Relaxed surfaces of CuNi6O12 (C2/m)

Miller indices refer to the conventional cell with roughly a = 4.8 Å, b = 8.4 Å, c = 9.2 Å, beta = 102.7°. A slab's termination, or an adsorbate's site, needn't be the most stable one. Unless it was free, the lattice is the bulk crystal's, which may come from another functional.

A (001) slab (2 Cu, 12 Ni and 24 O atoms, net moment 2 μB), relaxed in r2SCAN:
38
Lattice="4.842 0 0 -2.421 4.1975 0 0 0 30.3077" pbc="T T F"
O 0.217 0 7.066
O 2.666 1.409 7.107
O 0.245 2.789 7.107
Ni 3.459 0 8.011
Ni 1.055 1.4 8.029
Ni -1.366 2.798 8.029
O 1.827 0 8.993
O -0.532 1.315 9.04
O 1.889 2.883 9.04
Cu 0.01 0 10.472
O 0.547 1.316 11.906
O 2.968 2.882 11.906
O 3.028 0 11.951
Ni 1.397 0 12.936
Ni 3.802 1.399 12.916
Ni 1.381 2.798 12.916
O 2.191 1.409 13.839
O -0.23 2.788 13.839
O 4.637 0 13.88
O 2.97 0 16.428
O 0.574 1.409 16.469
O 2.995 2.788 16.469
Ni 1.368 0 17.372
Ni 3.806 1.399 17.392
Ni 1.385 2.798 17.392
O 4.579 0 18.357
O 2.218 1.316 18.402
O -0.203 2.882 18.402
Cu 2.755 0 19.835
O 0.938 0 21.315
O 3.298 1.315 21.268
O 0.877 2.883 21.268
Ni 4.148 0 22.297
Ni 1.711 1.4 22.279
Ni -0.71 2.798 22.279
O 2.548 0 23.241
O 0.099 1.409 23.201
O 2.52 2.789 23.201
